Relaxed structures from a DFT study of these cases:
- Pt in place of one Si atom in the top plane of the Si-terminated tetragonal MoSi2(112) surface
- Pt in place of one Si atom 0.5 Å below the Si-terminated tetragonal MoSi2(112) surface
- Pt in place of one Si atom 2.5 Å below the Si-terminated tetragonal MoSi2(112) surface
- Pt in place of one Si atom 4.4 Å below the Si-terminated tetragonal MoSi2(112) surface

They can include metastable forms, forms that only their symmetry keeps from distorting, and reference structures, such as a clean host or a free molecule. Many lattices were held, and may come from another functional. Learned potentials proposed many of the starting structures, and made any amorphous part.

A slab (20 Mo, 1 Pt and 47 Si atoms), relaxed in rev-vdW-DF2 with the first 20 atoms held:
68
Lattice="9.0932 0 0 -4.5466 9.0856 0 0 0 24" pbc="T T F"
Si 2.273 3.452 5.5
Si 6.82 3.452 5.5
Si -2.273 7.995 5.5
Si 2.273 7.995 5.5
Si 0 2.289 6.172
Si 4.546 2.289 6.172
Si 0 6.832 6.172
Si 4.546 6.832 6.172
Mo 2.273 1.168 6.82
Mo 6.82 1.168 6.82
Mo -2.273 5.711 6.82
Mo 2.273 5.711 6.82
Si 0 0.047 7.468
Si 4.546 0.047 7.468
Si 0 4.59 7.468
Si 4.546 4.59 7.468
Si 2.273 3.426 8.141
Si 6.82 3.426 8.141
Si -2.273 7.969 8.141
Si 2.273 7.969 8.141
Mo -0.002 2.295 8.792
Mo 4.549 2.294 8.792
Mo -0.002 6.834 8.789
Mo 4.548 6.835 8.793
Si 2.274 1.163 9.4
Si 6.82 1.162 9.403
Si -2.273 5.701 9.4
Si 2.273 5.703 9.403
Si -0.003 0.006 10.097
Si 4.548 0.009 10.095
Si 0.005 4.549 10.112
Si 4.544 4.546 10.107
Mo 2.277 3.423 10.749
Mo -2.276 7.964 10.741
Mo 2.274 7.966 10.737
Mo 6.816 3.425 10.753
Si 0.012 2.302 11.424
Si 4.545 2.31 11.435
Si 0 6.84 11.413
Si 4.541 6.842 11.436
Si 2.276 1.138 12.064
Si 6.819 1.145 12.079
Si -2.28 5.681 12.075
Si 2.276 5.682 12.08
Mo -0.009 0.017 12.702
Mo 4.559 0.011 12.696
Mo 0.008 4.555 12.721
Mo 4.534 4.556 12.749
Si 6.874 3.401 13.311
Si -2.306 7.939 13.297
Si 2.281 7.955 13.307
Si 2.265 3.393 13.381
Si -0.012 6.874 14.09
Si 0.011 2.277 14.175
Si 4.487 2.28 14.184
Si 4.546 6.82 14.193
Mo 2.294 1.036 14.583
Mo 6.824 1.13 14.641
Mo -2.292 5.656 14.623
Mo 2.259 5.719 14.631
Si 0.024 0.028 15.295
Si 4.564 0.035 15.313
Si 4.356 4.555 15.412
Si -0.069 4.877 15.433
Si 6.4 3.344 15.717
Pt 1.582 3.305 15.847
Si -2.16 7.88 15.77
Si 2.364 7.9 15.797

A slab (20 Mo, 1 Pt and 47 Si atoms), relaxed in rev-vdW-DF2 with the first 20 atoms held:
68
Lattice="9.0932 0 0 -4.5466 9.0856 0 0 0 24" pbc="T T F"
Si 2.273 3.452 5.5
Si 6.82 3.452 5.5
Si -2.273 7.995 5.5
Si 2.273 7.995 5.5
Si 0 2.289 6.172
Si 4.546 2.289 6.172
Si 0 6.832 6.172
Si 4.546 6.832 6.172
Mo 2.273 1.168 6.82
Mo 6.82 1.168 6.82
Mo -2.273 5.711 6.82
Mo 2.273 5.711 6.82
Si 0 0.047 7.468
Si 4.546 0.047 7.468
Si 0 4.59 7.468
Si 4.546 4.59 7.468
Si 2.273 3.426 8.141
Si 6.82 3.426 8.141
Si -2.273 7.969 8.141
Si 2.273 7.969 8.141
Mo -0.002 2.294 8.792
Mo 4.549 2.295 8.792
Mo -0.001 6.835 8.791
Mo 4.549 6.834 8.789
Si 2.272 1.163 9.4
Si 6.82 1.162 9.404
Si -2.274 5.701 9.4
Si 2.273 5.702 9.404
Si 0 0.009 10.095
Si 4.55 0.007 10.096
Si 0.004 4.546 10.106
Si 4.543 4.549 10.112
Mo 2.27 3.423 10.748
Mo -2.27 7.963 10.74
Mo 2.272 7.965 10.738
Mo 6.824 3.424 10.753
Si 0.001 2.31 11.436
Si 4.533 2.302 11.423
Si 0.006 6.84 11.433
Si 4.545 6.84 11.413
Si 2.269 1.138 12.062
Si 6.822 1.144 12.079
Si -2.267 5.68 12.073
Si 2.272 5.681 12.083
Mo 4.556 0.016 12.703
Mo 9.08 0.009 12.695
Mo 0.012 4.556 12.746
Mo 4.539 4.555 12.719
Si 6.763 3.401 13.313
Si -2.244 7.939 13.297
Si 2.266 7.954 13.31
Si 2.278 3.392 13.381
Si 4.559 6.874 14.088
Si 0.061 2.285 14.194
Si 4.539 2.272 14.163
Si 0.001 6.822 14.181
Mo 2.253 1.034 14.578
Mo 6.814 1.128 14.641
Mo -2.252 5.657 14.619
Mo 2.286 5.712 14.636
Si -0.012 0.034 15.311
Si 4.523 0.027 15.299
Si 0.168 4.579 15.408
Si 4.625 4.888 15.44
Si 7.244 3.339 15.719
Pt 2.994 3.297 15.835
Si -2.358 7.88 15.774
Si 2.181 7.897 15.801

A slab (20 Mo, 1 Pt and 47 Si atoms), relaxed in rev-vdW-DF2 with the first 20 atoms held:
68
Lattice="9.0932 0 0 -4.5466 9.0856 0 0 0 24" pbc="T T F"
Si 2.273 3.452 5.5
Si 6.82 3.452 5.5
Si -2.273 7.995 5.5
Si 2.273 7.995 5.5
Si 0 2.289 6.172
Si 4.546 2.289 6.172
Si 0 6.832 6.172
Si 4.546 6.832 6.172
Mo 2.273 1.168 6.82
Mo 6.82 1.168 6.82
Mo -2.273 5.711 6.82
Mo 2.273 5.711 6.82
Si 0 0.047 7.468
Si 4.546 0.047 7.468
Si 0 4.59 7.468
Si 4.546 4.59 7.468
Si 2.273 3.426 8.141
Si 6.82 3.426 8.141
Si -2.273 7.969 8.141
Si 2.273 7.969 8.141
Mo 0 2.295 8.792
Mo 4.547 2.293 8.794
Mo 0 6.836 8.791
Mo 4.547 6.836 8.789
Si 2.273 1.159 9.404
Si 6.819 1.159 9.403
Si -2.272 5.702 9.402
Si 2.272 5.702 9.402
Si 0 0.007 10.099
Si 4.547 0.001 10.104
Si 4.547 4.545 10.098
Si 0.001 4.555 10.116
Mo 2.269 3.419 10.744
Mo 6.824 3.419 10.744
Mo -2.276 7.962 10.739
Mo 2.276 7.962 10.738
Si -0.001 2.308 11.43
Si 4.546 2.294 11.439
Si 4.547 6.838 11.429
Si -0.001 6.837 11.45
Si 2.273 1.139 12.082
Si 6.82 1.139 12.08
Si -2.269 5.678 12.066
Si 2.269 5.678 12.065
Mo -0.001 0.016 12.703
Mo 4.546 0.007 12.716
Mo 0 4.554 12.735
Mo 4.546 4.553 12.696
Si 2.314 3.406 13.32
Si 6.779 3.404 13.32
Si -2.252 7.925 13.294
Si 2.259 7.925 13.292
Si -0.002 2.285 14.116
Si 4.541 6.835 14.173
Si 4.546 2.284 14.259
Si -0.004 6.736 14.288
Mo 2.268 1.104 14.627
Mo 6.823 1.105 14.622
Mo -2.355 5.652 14.597
Mo 2.353 5.654 14.597
Si -0.016 0.058 15.3
Si 4.546 4.537 15.312
Si -0.013 9.074 15.298
Pt -0.002 4.641 15.714
Si -2.45 7.868 15.741
Si 2.327 7.874 15.742
Si 1.966 3.344 15.758
Si 7.122 3.344 15.763

A slab (20 Mo, 1 Pt and 47 Si atoms), relaxed in rev-vdW-DF2 with the first 20 atoms held:
68
Lattice="9.0932 0 0 -4.5466 9.0856 0 0 0 24" pbc="T T F"
Si 2.273 3.452 5.5
Si 6.82 3.452 5.5
Si -2.273 7.995 5.5
Si 2.273 7.995 5.5
Si 0 2.289 6.172
Si 4.546 2.289 6.172
Si 0 6.832 6.172
Si 4.546 6.832 6.172
Mo 2.273 1.168 6.82
Mo 6.82 1.168 6.82
Mo -2.273 5.711 6.82
Mo 2.273 5.711 6.82
Si 0 0.047 7.468
Si 4.546 0.047 7.468
Si 0 4.59 7.468
Si 4.546 4.59 7.468
Si 2.273 3.426 8.141
Si 6.82 3.426 8.141
Si -2.273 7.969 8.141
Si 2.273 7.969 8.141
Mo 0.001 2.291 8.793
Mo 4.546 2.292 8.79
Mo 0.005 6.838 8.79
Mo 4.542 6.837 8.788
Si 2.274 1.156 9.404
Si 6.82 1.164 9.403
Si -2.274 5.705 9.414
Si 2.273 5.703 9.404
Si 0.006 0.004 10.103
Si 4.545 0.008 10.099
Si 0.004 4.552 10.101
Si 4.543 4.551 10.101
Mo 2.27 3.413 10.742
Mo 6.819 3.429 10.749
Mo -2.273 7.958 10.723
Mo 2.273 7.972 10.752
Si -0.004 2.292 11.421
Si 4.55 2.296 11.422
Si -0.014 6.848 11.434
Si 4.565 6.841 11.433
Si 2.278 1.088 12.092
Si 6.813 1.157 12.07
Si -2.278 5.69 12.141
Si 2.273 5.672 12.065
Mo -0.007 0.024 12.721
Mo 4.561 0.037 12.706
Mo 0.002 4.534 12.718
Mo 4.535 4.539 12.715
Si 2.274 3.382 13.294
Si 6.81 3.383 13.335
Si 2.295 7.932 13.297
Pt -2.267 7.769 13.547
Si -0.047 6.766 14.137
Si -0.032 2.285 14.186
Si 4.527 2.294 14.211
Si 4.524 6.784 14.179
Mo 2.257 1.148 14.632
Mo 6.806 1.084 14.622
Mo 2.256 5.641 14.63
Mo -2.298 5.456 14.819
Si 4.424 0.044 15.32
Si 8.959 0.03 15.325
Si -0.031 4.528 15.336
Si 4.462 4.521 15.326
Si 1.838 7.839 15.74
Si 6.641 3.213 15.838
Si 2.113 3.33 15.769
Si -2.815 7.819 15.925

A slab (20 Mo, 1 Pt and 47 Si atoms), relaxed in rev-vdW-DF2 with the first 20 atoms held:
68
Lattice="9.0932 0 0 -4.5466 9.0856 0 0 0 24" pbc="T T F"
Si 2.273 3.452 5.5
Si 6.82 3.452 5.5
Si -2.273 7.995 5.5
Si 2.273 7.995 5.5
Si 0 2.289 6.172
Si 4.546 2.289 6.172
Si 0 6.832 6.172
Si 4.546 6.832 6.172
Mo 2.273 1.168 6.82
Mo 6.82 1.168 6.82
Mo -2.273 5.711 6.82
Mo 2.273 5.711 6.82
Si 0 0.047 7.468
Si 4.546 0.047 7.468
Si 0 4.59 7.468
Si 4.546 4.59 7.468
Si 2.273 3.426 8.141
Si 6.82 3.426 8.141
Si -2.273 7.969 8.141
Si 2.273 7.969 8.141
Mo 0.001 2.293 8.79
Mo 4.546 2.291 8.792
Mo 0.005 6.838 8.788
Mo 4.542 6.837 8.788
Si 2.273 1.156 9.404
Si 6.82 1.164 9.404
Si -2.273 5.705 9.415
Si 2.273 5.703 9.404
Si 0.002 0.007 10.099
Si 4.542 0.005 10.103
Si 0.005 4.552 10.102
Si 4.544 4.552 10.1
Mo 2.275 3.413 10.742
Mo 6.82 3.429 10.748
Mo -2.275 7.958 10.723
Mo 2.273 7.973 10.752
Si -0.005 2.296 11.422
Si 4.549 2.293 11.422
Si -0.021 6.842 11.433
Si 4.56 6.848 11.434
Si 2.268 1.088 12.093
Si 6.825 1.157 12.07
Si -2.273 5.69 12.142
Si 2.273 5.672 12.065
Mo -0.015 0.038 12.707
Mo 4.551 0.024 12.72
Mo 0.008 4.539 12.717
Mo 4.543 4.536 12.713
Si 2.274 3.382 13.294
Si 6.826 3.383 13.334
Si 2.248 7.932 13.296
Pt -2.287 7.771 13.547
Si 4.591 6.762 14.147
Si 0.014 2.295 14.208
Si 4.571 2.289 14.191
Si 0.018 6.785 14.176
Mo 2.293 1.149 14.634
Mo 6.832 1.086 14.621
Mo 2.286 5.641 14.628
Mo -2.253 5.456 14.82
Si 0.122 0.048 15.32
Si 4.679 0.028 15.323
Si 0.068 4.523 15.33
Si 4.558 4.519 15.327
Si 2.711 7.84 15.738
Si 6.943 3.215 15.842
Si 2.355 3.335 15.773
Si -1.739 7.823 15.925

A slab (20 Mo, 1 Pt and 47 Si atoms), relaxed in rev-vdW-DF2 with the first 20 atoms held:
68
Lattice="9.0932 0 0 -4.5466 9.0856 0 0 0 24" pbc="T T F"
Si 2.273 3.452 5.5
Si 6.82 3.452 5.5
Si -2.273 7.995 5.5
Si 2.273 7.995 5.5
Si 0 2.289 6.172
Si 4.546 2.289 6.172
Si 0 6.832 6.172
Si 4.546 6.832 6.172
Mo 2.273 1.168 6.82
Mo 6.82 1.168 6.82
Mo -2.273 5.711 6.82
Mo 2.273 5.711 6.82
Si 0 0.047 7.468
Si 4.546 0.047 7.468
Si 0 4.59 7.468
Si 4.546 4.59 7.468
Si 2.273 3.426 8.141
Si 6.82 3.426 8.141
Si -2.273 7.969 8.141
Si 2.273 7.969 8.141
Mo -0.002 2.301 8.747
Mo 4.547 2.296 8.783
Mo 0 6.832 8.787
Mo 4.547 6.842 8.783
Si 2.263 1.166 9.413
Si 6.831 1.165 9.414
Si -2.269 5.702 9.403
Si 2.272 5.702 9.403
Si 4.548 0.002 10.104
Si 0.001 4.483 10.139
Si 4.549 4.562 10.093
Si 0 0.047 10.161
Mo 2.328 3.442 10.721
Mo 6.769 3.44 10.724
Mo -2.269 7.951 10.742
Mo 2.265 7.95 10.742
Si 4.55 2.268 11.438
Si 0.001 6.84 11.43
Si 4.547 6.814 11.428
Pt 0.011 2.182 11.571
Si 2.223 1.122 12.089
Si 6.877 1.121 12.093
Si -2.276 5.673 12.079
Si 2.274 5.675 12.079
Mo 4.544 4.523 12.713
Mo -0.003 4.629 12.733
Mo 0 9.075 12.74
Mo 4.538 8.921 12.837
Si 2.295 3.385 13.282
Si 6.824 3.383 13.288
Si -2.252 7.913 13.304
Si 2.265 7.909 13.314
Si -0.028 2.215 14.144
Si 4.526 2.258 14.197
Si -0.025 6.814 14.231
Si 4.518 6.757 14.191
Mo 2.284 1.074 14.651
Mo 6.804 1.075 14.666
Mo -2.268 5.615 14.654
Mo 2.254 5.611 14.654
Si -0.074 4.542 15.318
Si 4.47 4.537 15.334
Si 4.487 0.01 15.358
Si 9.029 0.018 15.412
Si 1.935 3.267 15.735
Si -2.538 7.823 15.747
Si 6.568 3.297 15.76
Si 2.023 7.813 15.767

A slab (20 Mo, 1 Pt and 47 Si atoms), relaxed in rev-vdW-DF2 with the first 20 atoms held:
68
Lattice="9.0932 0 0 -4.5466 9.0856 0 0 0 24" pbc="T T F"
Si 2.273 3.452 5.5
Si 6.82 3.452 5.5
Si -2.273 7.995 5.5
Si 2.273 7.995 5.5
Si 0 2.289 6.172
Si 4.546 2.289 6.172
Si 0 6.832 6.172
Si 4.546 6.832 6.172
Mo 2.273 1.168 6.82
Mo 6.82 1.168 6.82
Mo -2.273 5.711 6.82
Mo 2.273 5.711 6.82
Si 0 0.047 7.468
Si 4.546 0.047 7.468
Si 0 4.59 7.468
Si 4.546 4.59 7.468
Si 2.273 3.426 8.141
Si 6.82 3.426 8.141
Si -2.273 7.969 8.141
Si 2.273 7.969 8.141
Mo 0 2.3 8.75
Mo 4.547 2.296 8.783
Mo 0 6.833 8.787
Mo 4.546 6.842 8.782
Si 2.263 1.165 9.414
Si 6.831 1.166 9.414
Si -2.27 5.702 9.403
Si 2.272 5.702 9.403
Si 4.548 0.002 10.104
Si 0.002 4.483 10.137
Si 4.547 4.562 10.092
Si 0.002 0.047 10.16
Mo 2.326 3.44 10.722
Mo 6.769 3.441 10.721
Mo -2.267 7.95 10.74
Mo 2.267 7.95 10.742
Si 4.544 2.268 11.439
Si 0 6.841 11.43
Si 4.55 6.812 11.428
Pt -0.003 2.183 11.575
Si 2.22 1.121 12.091
Si 6.873 1.12 12.093
Si -2.274 5.674 12.079
Si 2.275 5.672 12.077
Mo 4.548 4.522 12.711
Mo 0.004 4.629 12.728
Mo -0.005 9.074 12.739
Mo 4.544 8.919 12.83
Si 2.273 3.381 13.286
Si 6.798 3.384 13.282
Si -2.252 7.91 13.308
Si 2.268 7.907 13.308
Si 0.018 2.215 14.164
Si 4.561 2.259 14.206
Si -0.017 6.811 14.236
Si 4.531 6.757 14.197
Mo 2.284 1.08 14.66
Mo 6.803 1.068 14.655
Mo -2.256 5.613 14.653
Mo 2.263 5.608 14.655
Si 0.051 4.523 15.31
Si 4.598 4.522 15.329
Si 4.503 0.001 15.353
Si 4.499 9.082 15.402
Si 7.084 3.278 15.746
Si 2.442 3.297 15.766
Si -2.478 7.825 15.763
Si 2.067 7.82 15.762
